Relaxed structures: Fm-3m SrCl2(111) on Cmc21 Si2N2O(100)

4 cells of SrCl2(111) on 3 of Si2N2O(100), with [10-1] along [001]; the film is strained by −1.5% and −3.4% in the plane and +3.4% along its normal. The learned potential PET-MAD placed the film on the substrate, for up to three pairs of terminations. DFT then relaxed up to 6 Å on each side of the interface, with the rest of the substrate held and the rest of the film rigid, and the same atoms of each slab alone.

The interface (40 Cl, 60 N, 30 O, 60 Si and 20 Sr atoms), relaxed in r2SCAN+rVV10:
210
Lattice="4.8488 0 0 0 16.468 0 0 0 56" pbc="T T F"
O 0.34 1.614 6.909
O 0.34 7.103 6.909
O 0.34 12.593 6.909
Si 0.057 1.877 8.377
Si 0.057 7.366 8.377
Si 0.057 12.856 8.377
N 3.216 2.065 8.949
Si 2.4 3.494 8.936
N 3.216 7.554 8.949
Si 2.4 8.983 8.936
N 3.216 13.043 8.949
Si 2.4 14.472 8.936
N 0.759 3.452 8.974
N 0.759 8.941 8.974
N 0.759 14.43 8.974
N 3.203 4.841 9.467
N 3.203 10.331 9.467
N 3.203 15.82 9.467
N 0.746 0.736 9.566
N 0.746 6.225 9.566
N 0.746 11.714 9.566
Si 2.412 0.851 9.868
Si 0.031 4.72 9.876
Si 2.412 6.34 9.868
Si 0.031 10.209 9.876
Si 2.412 11.829 9.868
Si 0.031 15.699 9.876
O 2.706 1.145 11.441
O 0.224 4.321 11.441
O 2.706 6.635 11.441
O 0.224 9.81 11.441
O 2.706 12.124 11.441
O 0.224 15.299 11.441
Si 2.423 0.83 13.01
Si 4.848 4.659 13.01
Si 2.423 6.319 13.01
Si 4.848 10.149 13.01
Si 2.423 11.809 13.01
Si 4.848 15.638 13.01
N 0.749 0.682 13.372
N 3.174 4.807 13.372
N 0.749 6.172 13.372
N 3.174 10.296 13.372
N 0.749 11.661 13.372
N 3.174 15.786 13.372
N 3.174 2.062 13.949
N 0.749 3.427 13.949
N 3.174 7.551 13.949
N 0.749 8.916 13.949
N 3.174 13.041 13.949
N 0.749 14.406 13.949
Si 4.848 1.915 14.311
Si 2.423 3.575 14.311
Si 4.848 7.404 14.311
Si 2.423 9.064 14.311
Si 4.848 12.893 14.311
Si 2.423 14.553 14.311
O 0.255 1.574 15.879
O 2.679 3.915 15.879
O 0.255 7.064 15.879
O 2.679 9.405 15.879
O 0.255 12.553 15.879
O 2.679 14.894 15.879
Si 4.848 1.915 17.447
Si 2.423 3.575 17.447
Si 4.848 7.404 17.447
Si 2.423 9.064 17.447
Si 4.848 12.893 17.447
Si 2.423 14.553 17.447
N 3.174 2.062 17.809
N 0.749 3.427 17.809
N 3.174 7.551 17.809
N 0.749 8.916 17.809
N 3.174 13.041 17.809
N 0.749 14.406 17.809
N 0.749 0.682 18.386
N 3.174 4.807 18.386
N 0.749 6.172 18.386
N 3.174 10.296 18.386
N 0.749 11.661 18.386
N 3.174 15.786 18.386
Si 2.423 0.83 18.748
Si 4.848 4.659 18.748
Si 2.423 6.319 18.748
Si 4.848 10.149 18.748
Si 2.423 11.809 18.748
Si 4.848 15.638 18.748
O 2.679 1.171 20.316
O 0.255 4.319 20.316
O 2.679 6.66 20.316
O 0.255 9.808 20.316
O 2.679 12.149 20.316
O 0.255 15.297 20.316
Si 2.423 0.83 21.884
Si 4.848 4.659 21.884
Si 2.423 6.319 21.884
Si 4.848 10.149 21.884
Si 2.423 11.809 21.884
Si 4.848 15.638 21.884
N 0.749 0.682 22.247
N 3.174 4.807 22.247
N 0.749 6.172 22.247
N 3.174 10.296 22.247
N 0.749 11.661 22.247
N 3.174 15.786 22.247
N 3.174 2.062 22.823
N 0.749 3.427 22.823
N 3.174 7.551 22.823
N 0.749 8.916 22.823
N 3.174 13.041 22.823
N 0.749 14.406 22.823
Si 4.848 1.915 23.186
Si 2.423 3.575 23.186
Si 4.848 7.404 23.186
Si 2.423 9.064 23.186
Si 4.848 12.893 23.186
Si 2.423 14.553 23.186
O 0.269 7.072 24.745
O 2.694 9.434 24.74
O 0.252 12.532 24.748
O 2.708 14.926 24.731
O 0.2 1.563 24.776
O 2.7 3.895 24.764
Si 4.808 1.923 26.348
Si 2.427 3.6 26.341
Si 4.846 7.447 26.299
Si 2.447 9.099 26.309
Si 4.83 12.911 26.303
Si 2.41 14.582 26.284
N 0.732 3.451 26.637
N 0.724 14.457 26.582
N 3.182 7.585 26.661
N 0.762 8.963 26.651
N 3.162 13.084 26.671
N 3.152 2.101 26.799
N 0.765 6.22 27.221
N 3.188 10.345 27.238
N 3.118 15.849 27.206
N 0.706 0.711 27.346
N 3.167 4.853 27.293
N 0.765 11.723 27.276
Si 0.002 4.739 27.485
Si 0.007 10.22 27.528
Si 4.779 15.663 27.483
Si 2.434 6.423 27.735
Si 2.454 11.878 27.731
Si 2.396 0.866 27.8
O 2.547 6.796 29.252
O 2.736 12.147 29.25
O 2.564 1.047 29.382
Cl 4.776 14.788 29.42
Cl 0.599 4.268 29.491
Cl 0.393 9.733 29.568
Sr 3.498 2.764 30.991
Sr 1.251 7.047 31.208
Sr 3.567 11.611 31.313
Sr 1.509 16.033 31.349
Cl 3.573 5.458 32.045
Cl 3.43 8.872 32.21
Cl 1.164 13.045 32.151
Cl 1.146 2.406 32.291
Cl 3.865 0.104 32.471
Cl 1.181 7.271 34.294
Cl 3.655 11.486 34.355
Cl 1.309 15.523 34.446
Cl 3.636 3.171 34.508
Sr 3.659 0.436 35.471
Sr 1.234 4.553 35.471
Sr 3.659 8.67 35.471
Sr 1.234 12.787 35.471
Cl 1.234 1.795 36.541
Cl 3.658 5.912 36.541
Cl 1.234 10.029 36.541
Cl 3.658 14.146 36.541
Cl 3.66 0.449 38.558
Cl 1.235 4.566 38.558
Cl 3.66 8.683 38.558
Cl 1.235 12.8 38.558
Sr 1.234 1.808 39.628
Sr 3.659 5.926 39.628
Sr 1.234 10.043 39.628
Sr 3.659 14.159 39.628
Cl 3.658 3.167 40.699
Cl 1.234 7.284 40.699
Cl 3.658 11.401 40.699
Cl 1.234 15.518 40.699
Cl 1.235 1.821 42.716
Cl 3.66 5.938 42.716
Cl 1.235 10.055 42.716
Cl 3.66 14.172 42.716
Sr 3.659 3.181 43.786
Sr 1.234 7.298 43.786
Sr 3.659 11.415 43.786
Sr 1.234 15.532 43.786
Cl 3.66 0.429 44.856
Cl 1.236 4.546 44.856
Cl 3.66 8.663 44.856
Cl 1.236 12.78 44.856
Cl 3.639 3.214 46.85
Cl 1.214 7.331 46.85
Cl 3.639 11.448 46.85
Cl 1.214 15.565 46.85
Sr 3.639 0.457 47.921
Sr 1.214 4.574 47.921
Sr 3.639 8.691 47.921
Sr 1.214 12.808 47.921
Cl 1.218 1.825 49.088
Cl 3.642 5.942 49.088
Cl 1.218 10.059 49.088
Cl 3.642 14.176 49.088

The strained slab of Fm-3m SrCl2(111) alone (40 Cl and 20 Sr atoms), relaxed in r2SCAN+rVV10:
60
Lattice="4.8488 0 0 0 16.468 0 0 0 32" pbc="T T F"
Cl 1.23 1.789 6.535
Cl 3.654 5.906 6.535
Cl 1.23 10.023 6.535
Cl 3.654 14.14 6.535
Sr 3.653 3.158 7.71
Sr 1.229 7.274 7.71
Sr 3.653 11.391 7.71
Sr 1.229 15.508 7.71
Cl 3.654 0.403 8.782
Cl 1.229 4.52 8.782
Cl 3.654 8.637 8.782
Cl 1.229 12.754 8.782
Cl 3.655 3.185 10.78
Cl 1.231 7.302 10.78
Cl 3.655 11.419 10.78
Cl 1.231 15.536 10.78
Sr 3.655 0.433 11.847
Sr 1.231 4.55 11.847
Sr 3.655 8.667 11.847
Sr 1.231 12.784 11.847
Cl 1.23 1.792 12.918
Cl 3.654 5.909 12.918
Cl 1.23 10.026 12.918
Cl 3.654 14.143 12.918
Cl 3.656 0.446 14.934
Cl 1.231 4.563 14.934
Cl 3.656 8.68 14.934
Cl 1.231 12.797 14.934
Sr 1.231 1.806 16.005
Sr 3.655 5.923 16.005
Sr 1.231 10.04 16.005
Sr 3.655 14.157 16.005
Cl 3.654 3.165 17.076
Cl 1.23 7.282 17.076
Cl 3.654 11.399 17.076
Cl 1.23 15.516 17.076
Cl 1.231 1.818 19.092
Cl 3.656 5.935 19.092
Cl 1.231 10.052 19.092
Cl 3.656 14.169 19.092
Sr 3.655 3.178 20.163
Sr 1.231 7.295 20.163
Sr 3.655 11.412 20.163
Sr 1.231 15.529 20.163
Cl 3.656 0.426 21.233
Cl 1.232 4.543 21.233
Cl 3.656 8.66 21.233
Cl 1.232 12.777 21.233
Cl 3.635 3.211 23.227
Cl 1.21 7.328 23.227
Cl 3.635 11.445 23.227
Cl 1.21 15.562 23.227
Sr 3.635 0.454 24.297
Sr 1.21 4.571 24.297
Sr 3.635 8.688 24.297
Sr 1.21 12.805 24.297
Cl 1.214 1.823 25.465
Cl 3.638 5.94 25.465
Cl 1.214 10.057 25.465
Cl 3.638 14.174 25.465
